Relaxed crystal structures

Pm2AuZn (P4/mmm), relaxed in r2SCAN:
{"group": "P4/mmm", "cell": {"a": 3.674, "c": 7.219}, "sites": [["Pm", "2g", 0, 0, 0.2518], ["Au", "1c", 0.5, 0.5, 0], ["Zn", "1d", 0.5, 0.5, 0.5]]}

ZrCu2Zn (Fm-3m), relaxed in PBEsol:
{"group": "Fm-3m", "cell": {"a": 6.123}, "sites": [["Cu", "8c", 0.25, 0.25, 0.25], ["Zr", "4b", 0.5, 0.5, 0.5], ["Zn", "4a", 0, 0, 0]]}

Ir2BeZn (Fm-3m), relaxed in r2SCAN:
{"group": "Fm-3m", "cell": {"a": 5.82}, "sites": [["Ir", "8c", 0.25, 0.25, 0.25], ["Be", "4b", 0.5, 0.5, 0.5], ["Zn", "4a", 0, 0, 0]]}

TaOs2Zn (Fm-3m), relaxed in r2SCAN:
{"group": "Fm-3m", "cell": {"a": 6.189}, "sites": [["Os", "8c", 0.25, 0.25, 0.25], ["Ta", "4b", 0.5, 0.5, 0.5], ["Zn", "4a", 0, 0, 0]]}

Ir2ZnAl (P4/mmm), relaxed in PBEsol:
{"group": "P4/mmm", "cell": {"a": 2.984, "c": 5.994}, "sites": [["Ir", "2g", 0, 0, 0.2459], ["Al", "1c", 0.5, 0.5, 0], ["Zn", "1d", 0.5, 0.5, 0.5]]}

Ir2ZnAl (P4/mmm), relaxed in r2SCAN:
{"group": "P4/mmm", "cell": {"a": 2.988, "c": 6.017}, "sites": [["Ir", "2g", 0, 0, 0.2447], ["Al", "1c", 0.5, 0.5, 0], ["Zn", "1d", 0.5, 0.5, 0.5]]}

Ir2ZnAl (P4/mmm), relaxed in r2SCAN:
{"group": "P4/mmm", "cell": {"a": 4.236, "c": 2.997}, "sites": [["Ir", "2e", 0, 0.5, 0.5], ["Al", "1a", 0, 0, 0], ["Zn", "1c", 0.5, 0.5, 0]]}
